Relaxed structures: W(110) on ZrO2(110) (polar orthorhombic hafnia structure)

The metal film is strained to fit the substrate, and the learned potential PET-MAD placed it. DFT then relaxed the substrate's upper half and the film's two nearest planes, with the rest of the film rigid.

The substrate's slab alone (48 O and 24 Zr atoms), relaxed in r2SCAN+rVV10:
72
Lattice="0 5.0843 0 -14.6153 0 0 0 0 29.4603" pbc="T T F"
O -9.794 1.207 5.5
O -2.486 1.207 5.5
O -14.202 3.432 5.522
O -6.895 3.432 5.522
O -9.684 3.839 5.686
O -2.376 3.839 5.686
Zr -11.385 0.017 5.941
Zr -4.077 0.017 5.941
O -13.302 0.846 6.035
O -5.995 0.846 6.035
Zr -8.015 5.009 5.969
Zr -0.707 5.009 5.969
O -11.787 3.279 6.818
O -4.48 3.279 6.818
Zr -9.81 2.534 7.251
Zr -2.503 2.534 7.251
Zr -13.64 2.565 7.267
Zr -6.332 2.565 7.267
O -8.114 1.271 7.598
O -0.806 1.271 7.598
O -10.989 0.742 7.717
O -3.681 0.742 7.717
O -8.056 3.832 7.718
O -0.748 3.832 7.718
O -13.272 1.263 9.092
O -5.965 1.263 9.092
O -10.411 3.255 9.13
O -3.103 3.255 9.13
O -13.171 3.813 9.201
O -5.863 3.813 9.201
Zr -7.686 0.022 9.422
Zr -0.378 0.022 9.422
Zr -11.505 5.067 9.591
Zr -4.197 5.067 9.591
O -9.514 0.711 10.001
O -2.206 0.711 10.001
O -7.998 3.253 10.467
O -0.691 3.253 10.467
Zr -13.325 2.525 10.867
Zr -6.017 2.525 10.867
Zr -9.836 2.566 11.035
Zr -2.528 2.566 11.035
O -14.42 0.713 11.326
O -7.113 0.713 11.326
O -11.659 1.271 11.256
O -4.352 1.271 11.256
O -11.557 3.806 11.364
O -4.25 3.806 11.364
O -9.466 1.292 12.739
O -2.158 1.292 12.739
O -13.837 3.287 12.742
O -6.529 3.287 12.742
O -9.408 3.815 12.859
O -2.101 3.815 12.859
Zr -11.189 0.025 13.191
Zr -3.882 0.025 13.191
Zr -7.71 5.077 13.206
Zr -0.402 5.077 13.206
O -13.042 0.739 13.638
O -5.734 0.739 13.638
O -11.525 3.392 14.424
O -4.218 3.392 14.424
Zr -9.507 2.47 14.488
Zr -2.199 2.47 14.488
Zr -13.443 2.56 14.518
Zr -6.135 2.56 14.518
O -7.838 1.299 14.771
O -0.53 1.299 14.771
O -10.629 0.894 14.935
O -3.321 0.894 14.935
O -7.727 3.751 14.958
O -0.42 3.751 14.958

The strained film alone (44 W atoms), relaxed in r2SCAN+rVV10:
44
Lattice="0 5.0843 0 -14.6153 0 0 0 0 29.4603" pbc="T T F"
W -6.14 0.172 17.212
W -3.482 0.634 17.212
W -0.825 1.097 17.212
W -12.783 1.559 17.212
W -10.126 2.021 17.212
W -7.468 2.483 17.212
W -4.811 2.945 17.212
W -2.154 3.408 17.212
W -14.112 3.87 17.212
W -11.454 4.332 17.212
W -8.797 4.794 17.212
W -13.445 0.175 19.417
W -10.788 0.637 19.417
W -8.13 1.099 19.417
W -5.473 1.562 19.417
W -2.816 2.024 19.417
W -0.158 2.486 19.417
W -12.116 2.948 19.417
W -9.459 3.41 19.417
W -6.802 3.873 19.417
W -4.144 4.335 19.417
W -1.487 4.797 19.417
W -6.137 0.174 21.685
W -3.48 0.636 21.685
W -0.823 1.099 21.685
W -12.781 1.561 21.685
W -10.123 2.023 21.685
W -7.466 2.485 21.685
W -4.809 2.947 21.685
W -2.151 3.41 21.685
W -14.109 3.872 21.685
W -11.452 4.334 21.685
W -8.795 4.796 21.685
W -13.445 0.174 23.92
W -10.787 0.636 23.92
W -8.13 1.099 23.92
W -5.473 1.561 23.92
W -2.816 2.023 23.92
W -0.158 2.485 23.92
W -12.116 2.947 23.92
W -9.459 3.41 23.92
W -6.801 3.872 23.92
W -4.144 4.334 23.92
W -1.487 4.796 23.92
